Relaxed structures from a DFT study of H2O adsorbed on bare hexagonal La2O3(0001)

They can include metastable forms and reference structures, such as a clean host or a free molecule. Learned potentials proposed many of the starting structures, and made any amorphous part.

A slab (H2La36O55), relaxed in r2SCAN+rVV10 with the first 45 atoms held:
93
Lattice="11.7859 0 0 -5.893 10.2069 0 0 0 27" pbc="T T F"
O 1.963 1.134 5
O 5.891 1.134 5
O 9.82 1.134 5
O -0.001 4.536 5
O 3.927 4.536 5
O 7.856 4.536 5
O -1.966 7.938 5
O 1.963 7.938 5
O 5.891 7.938 5
La -0.001 2.267 5.603
La 3.928 2.267 5.603
La 7.856 2.267 5.603
La -1.965 5.67 5.603
La 1.963 5.67 5.603
La 5.892 5.67 5.603
La -3.93 9.072 5.603
La -0.001 9.072 5.603
La 3.928 9.072 5.603
O 3.926 0 7.106
O 7.855 0 7.106
O 11.784 0 7.106
O 1.962 3.402 7.106
O 5.891 3.402 7.106
O 9.819 3.402 7.106
O -0.002 6.805 7.106
O 3.926 6.805 7.106
O 7.855 6.805 7.106
La 1.96 1.131 8.585
La 5.888 1.131 8.585
La 9.817 1.131 8.585
La -0.005 4.533 8.585
La 3.924 4.533 8.585
La 7.853 4.533 8.585
La -1.969 7.936 8.585
La 1.96 7.936 8.585
La 5.888 7.936 8.585
O -0.004 2.265 9.241
O 3.924 2.265 9.241
O 7.853 2.265 9.241
O -1.968 5.668 9.241
O 1.96 5.668 9.241
O 5.889 5.668 9.241
O -3.933 9.07 9.241
O -0.004 9.07 9.241
O 3.924 9.07 9.241
O 1.962 1.127 11.019
O 5.889 1.132 11.025
O 9.813 1.131 11.027
O 0 4.541 11.026
O 3.915 4.531 11.039
O 7.858 4.529 11.033
O -1.972 7.935 11.023
O 1.959 7.93 11.037
O 5.893 7.942 11.012
La -0.001 2.269 11.685
La 3.919 2.258 11.682
La 7.852 2.263 11.677
La -1.964 5.67 11.687
La 1.957 5.667 11.694
La 5.888 5.677 11.681
La -3.935 9.07 11.68
La -0.011 9.069 11.681
La 3.932 9.065 11.677
O 3.976 6.824 13.135
O -0.006 0.013 13.159
O 1.934 3.347 13.173
O -1.943 3.384 13.181
O 5.888 3.399 13.171
O -0.036 6.818 13.162
O 7.834 6.803 13.151
O -1.964 10.204 13.159
O 1.955 10.204 13.169
La 9.809 1.121 14.646
La 1.959 7.961 14.645
La 1.962 1.126 14.667
La 5.89 1.134 14.671
La 3.941 4.524 14.655
La 7.846 4.531 14.651
La -0.008 4.563 14.713
La -1.969 7.944 14.66
La 5.886 7.928 14.666
O 1.987 5.691 15.162
O 3.927 2.263 15.27
O 7.857 2.268 15.278
O -1.995 5.681 15.26
O 5.889 5.661 15.276
O -3.934 9.067 15.257
O -0.005 9.076 15.275
O 3.922 9.068 15.262
O -0.015 2.197 15.368
H -0.097 3.042 16.848
O -0.031 3.929 17.3
H -0.865 4.083 17.752

A slab (H2La36O55), relaxed in r2SCAN+rVV10 with the first 45 atoms held:
93
Lattice="11.7859 0 0 -5.893 10.2069 0 0 0 27" pbc="T T F"
O 1.963 1.134 5
O 5.891 1.134 5
O 9.82 1.134 5
O -0.001 4.536 5
O 3.927 4.536 5
O 7.856 4.536 5
O -1.966 7.938 5
O 1.963 7.938 5
O 5.891 7.938 5
La -0.001 2.267 5.603
La 3.928 2.267 5.603
La 7.856 2.267 5.603
La -1.965 5.67 5.603
La 1.963 5.67 5.603
La 5.892 5.67 5.603
La -3.93 9.072 5.603
La -0.001 9.072 5.603
La 3.928 9.072 5.603
O 3.926 0 7.106
O 7.855 0 7.106
O 11.784 0 7.106
O 1.962 3.402 7.106
O 5.891 3.402 7.106
O 9.819 3.402 7.106
O -0.002 6.805 7.106
O 3.926 6.805 7.106
O 7.855 6.805 7.106
La 1.96 1.131 8.585
La 5.888 1.131 8.585
La 9.817 1.131 8.585
La -0.005 4.533 8.585
La 3.924 4.533 8.585
La 7.853 4.533 8.585
La -1.969 7.936 8.585
La 1.96 7.936 8.585
La 5.888 7.936 8.585
O -0.004 2.265 9.241
O 3.924 2.265 9.241
O 7.853 2.265 9.241
O -1.968 5.668 9.241
O 1.96 5.668 9.241
O 5.889 5.668 9.241
O -3.933 9.07 9.241
O -0.004 9.07 9.241
O 3.924 9.07 9.241
O 1.95 1.131 11.027
O 5.891 1.127 11.027
O 9.823 1.133 11.037
O 0.002 4.526 11.04
O 3.927 4.538 11.018
O 7.845 4.535 11.011
O -1.968 7.943 11.034
O 1.958 7.936 11.025
O 5.89 7.933 11.023
La -0.003 2.263 11.695
La 3.919 2.267 11.684
La 7.853 2.275 11.677
La -1.976 5.662 11.681
La 1.968 5.667 11.682
La 5.889 5.666 11.68
La -3.938 9.072 11.687
La -0.002 9.071 11.677
La 3.928 9.065 11.681
O 9.771 3.434 13.134
O 3.925 0.028 13.181
O 2.02 3.403 13.172
O 5.876 3.39 13.159
O -0.004 6.801 13.171
O 3.922 6.806 13.158
O 7.861 6.785 13.15
O 1.963 10.2 13.168
O 5.889 10.168 13.16
La 5.902 1.129 14.646
La 9.795 1.117 14.644
La 1.937 1.113 14.713
La 3.927 4.538 14.666
La 7.86 4.535 14.665
La -0.005 4.553 14.654
La -1.964 7.931 14.651
La 1.956 7.936 14.67
La 5.881 7.932 14.659
O -0.039 2.276 15.158
O 7.855 2.264 15.262
O -1.964 5.672 15.276
O 1.96 5.672 15.269
O 5.891 5.669 15.256
O -3.932 9.041 15.258
O -0.009 9.072 15.276
O 3.919 9.066 15.274
O 3.99 2.291 15.369
H 3.297 1.809 16.841
O 2.495 1.428 17.297
H 2.779 0.64 17.768

A slab (H2La36O55), relaxed in r2SCAN+rVV10 with the first 45 atoms held:
93
Lattice="11.7859 0 0 -5.893 10.2069 0 0 0 27" pbc="T T F"
O 1.963 1.134 5
O 5.891 1.134 5
O 9.82 1.134 5
O -0.001 4.536 5
O 3.927 4.536 5
O 7.856 4.536 5
O -1.966 7.938 5
O 1.963 7.938 5
O 5.891 7.938 5
La -0.001 2.267 5.603
La 3.928 2.267 5.603
La 7.856 2.267 5.603
La -1.965 5.67 5.603
La 1.963 5.67 5.603
La 5.892 5.67 5.603
La -3.93 9.072 5.603
La -0.001 9.072 5.603
La 3.928 9.072 5.603
O 3.926 0 7.106
O 7.855 0 7.106
O 11.784 0 7.106
O 1.962 3.402 7.106
O 5.891 3.402 7.106
O 9.819 3.402 7.106
O -0.002 6.805 7.106
O 3.926 6.805 7.106
O 7.855 6.805 7.106
La 1.96 1.131 8.585
La 5.888 1.131 8.585
La 9.817 1.131 8.585
La -0.005 4.533 8.585
La 3.924 4.533 8.585
La 7.853 4.533 8.585
La -1.969 7.936 8.585
La 1.96 7.936 8.585
La 5.888 7.936 8.585
O -0.004 2.265 9.241
O 3.924 2.265 9.241
O 7.853 2.265 9.241
O -1.968 5.668 9.241
O 1.96 5.668 9.241
O 5.889 5.668 9.241
O -3.933 9.07 9.241
O -0.004 9.07 9.241
O 3.924 9.07 9.241
O 1.953 1.124 11.04
O 5.897 1.132 11.011
O 9.815 1.136 11.018
O -0.003 4.533 11.025
O 3.923 4.54 11.034
O 7.851 4.531 11.023
O -1.974 7.938 11.037
O 1.958 7.932 11.028
O 5.898 7.936 11.027
La -0.013 2.264 11.682
La 3.932 2.26 11.681
La 7.852 2.264 11.68
La -1.972 5.662 11.681
La 1.957 5.668 11.677
La 5.894 5.67 11.687
La -3.935 9.067 11.695
La -0.005 9.079 11.677
La 3.93 9.071 11.684
O 3.97 0.032 13.135
O 5.88 3.381 13.15
O 11.721 0.001 13.173
O -1.966 3.404 13.159
O 1.959 3.399 13.171
O -0.008 6.796 13.169
O 3.924 6.833 13.182
O 7.852 6.766 13.161
O 1.973 10.195 13.159
La -1.947 7.921 14.645
La 1.947 7.934 14.645
La 5.881 1.133 14.666
La 9.814 1.135 14.666
La 1.96 1.15 14.655
La -0.001 4.533 14.671
La 3.92 4.529 14.651
La 7.861 4.529 14.659
La 5.912 7.917 14.713
O -3.899 9.081 15.16
O -0.004 2.269 15.27
O 3.919 2.269 15.276
O 7.85 2.267 15.257
O 5.888 5.637 15.258
O -1.963 5.664 15.276
O 1.965 5.67 15.277
O -0.007 9.069 15.262
O 3.858 9.095 15.369
H 4.545 8.601 16.843
O 5.347 8.216 17.296
H 5.064 7.427 17.765

A slab (H2La36O55), relaxed in r2SCAN+rVV10 with the first 45 atoms held:
93
Lattice="11.7859 0 0 -5.893 10.2069 0 0 0 27" pbc="T T F"
O 1.963 1.134 5
O 5.891 1.134 5
O 9.82 1.134 5
O -0.001 4.536 5
O 3.927 4.536 5
O 7.856 4.536 5
O -1.966 7.938 5
O 1.963 7.938 5
O 5.891 7.938 5
La -0.001 2.267 5.603
La 3.928 2.267 5.603
La 7.856 2.267 5.603
La -1.965 5.67 5.603
La 1.963 5.67 5.603
La 5.892 5.67 5.603
La -3.93 9.072 5.603
La -0.001 9.072 5.603
La 3.928 9.072 5.603
O 3.926 0 7.106
O 7.855 0 7.106
O 11.784 0 7.106
O 1.962 3.402 7.106
O 5.891 3.402 7.106
O 9.819 3.402 7.106
O -0.002 6.805 7.106
O 3.926 6.805 7.106
O 7.855 6.805 7.106
La 1.96 1.131 8.585
La 5.888 1.131 8.585
La 9.817 1.131 8.585
La -0.005 4.533 8.585
La 3.924 4.533 8.585
La 7.853 4.533 8.585
La -1.969 7.936 8.585
La 1.96 7.936 8.585
La 5.888 7.936 8.585
O -0.004 2.265 9.241
O 3.924 2.265 9.241
O 7.853 2.265 9.241
O -1.968 5.668 9.241
O 1.96 5.668 9.241
O 5.889 5.668 9.241
O -3.933 9.07 9.241
O -0.004 9.07 9.241
O 3.924 9.07 9.241
O 1.955 1.139 11.027
O 5.883 1.127 11.034
O 9.827 1.129 11.04
O -0.003 4.527 11.037
O 3.927 4.533 11.023
O 7.848 4.54 11.012
O -1.964 7.936 11.027
O 1.959 7.937 11.025
O 5.886 7.932 11.018
La -0.001 2.265 11.695
La 3.92 2.269 11.687
La 7.854 2.275 11.681
La -1.976 5.663 11.677
La 1.966 5.668 11.681
La 5.89 5.668 11.68
La -3.937 9.074 11.684
La -0.004 9.067 11.677
La 3.929 9.063 11.683
O 9.764 3.422 13.135
O 1.992 3.416 13.162
O 5.907 3.401 13.151
O -3.931 6.818 13.159
O 0.001 6.801 13.168
O 3.919 6.802 13.158
O -1.995 10.188 13.183
O 1.961 10.204 13.172
O 5.915 10.151 13.174
La -0.003 4.559 14.646
La -1.961 7.926 14.646
La 5.894 1.129 14.651
La 9.801 1.122 14.655
La 1.964 1.161 14.714
La 3.924 4.542 14.66
La 7.855 4.526 14.666
La 1.958 7.939 14.672
La 5.886 7.931 14.666
O -0.031 2.289 15.162
O 3.951 2.28 15.26
O 7.852 2.259 15.277
O -1.966 5.666 15.262
O 1.96 5.674 15.275
O 5.889 5.665 15.257
O -0.009 9.072 15.277
O 3.921 9.068 15.27
O -3.923 9 15.369
H -3.846 9.841 16.839
O 1.981 0.519 17.297
H 2.811 0.666 17.76

A slab (H2La36O55), relaxed in r2SCAN+rVV10 with the first 45 atoms held:
93
Lattice="11.7859 0 0 -5.893 10.2069 0 0 0 27" pbc="T T F"
O 1.963 1.134 5
O 5.891 1.134 5
O 9.82 1.134 5
O -0.001 4.536 5
O 3.927 4.536 5
O 7.856 4.536 5
O -1.966 7.938 5
O 1.963 7.938 5
O 5.891 7.938 5
La -0.001 2.267 5.603
La 3.928 2.267 5.603
La 7.856 2.267 5.603
La -1.965 5.67 5.603
La 1.963 5.67 5.603
La 5.892 5.67 5.603
La -3.93 9.072 5.603
La -0.001 9.072 5.603
La 3.928 9.072 5.603
O 3.926 0 7.106
O 7.855 0 7.106
O 11.784 0 7.106
O 1.962 3.402 7.106
O 5.891 3.402 7.106
O 9.819 3.402 7.106
O -0.002 6.805 7.106
O 3.926 6.805 7.106
O 7.855 6.805 7.106
La 1.96 1.131 8.585
La 5.888 1.131 8.585
La 9.817 1.131 8.585
La -0.005 4.533 8.585
La 3.924 4.533 8.585
La 7.853 4.533 8.585
La -1.969 7.936 8.585
La 1.96 7.936 8.585
La 5.888 7.936 8.585
O -0.004 2.265 9.241
O 3.924 2.265 9.241
O 7.853 2.265 9.241
O -1.968 5.668 9.241
O 1.96 5.668 9.241
O 5.889 5.668 9.241
O -3.933 9.07 9.241
O -0.004 9.07 9.241
O 3.924 9.07 9.241
O 1.941 1.146 11.004
O 5.891 1.103 11.043
O 9.832 1.14 11.01
O -0.001 4.509 11.003
O 3.946 4.546 11.049
O 7.844 4.538 11.025
O 5.887 7.926 11.025
O 1.937 7.952 11.044
O -1.959 7.941 11.054
La -0.001 2.267 11.672
La 3.921 2.253 11.689
La 7.857 2.261 11.675
La -1.953 5.653 11.677
La 1.948 5.67 11.688
La 5.901 5.675 11.682
La -3.937 9.091 11.677
La -0.015 9.064 11.723
La 3.923 9.076 11.675
O 3.786 0.078 13.108
O -0.003 6.641 13.108
O 7.965 0.063 13.19
O 5.939 3.33 13.202
O 2.007 3.426 13.175
O 9.786 3.38 13.168
O -3.914 6.812 13.168
O 3.89 6.881 13.202
O 5.855 10.186 13.168
La 9.864 1.158 14.618
La -2.053 7.888 14.608
La 1.998 1.129 14.673
La 5.93 1.146 14.699
La 3.913 4.526 14.675
La 7.854 4.518 14.68
La 0.013 4.567 14.673
La 5.875 7.945 14.681
La 1.994 7.962 14.697
O -0.074 9.029 14.892
O 0.023 2.28 15.219
O 5.879 5.662 15.231
O 3.959 2.262 15.301
O -1.974 5.658 15.284
O 1.975 5.699 15.301
O -3.945 9.069 15.284
O 7.889 2.298 15.392
O 3.967 9.085 15.393
H 7.955 0.967 16.653
H 2.84 9.814 16.656
O 7.869 0.015 16.892
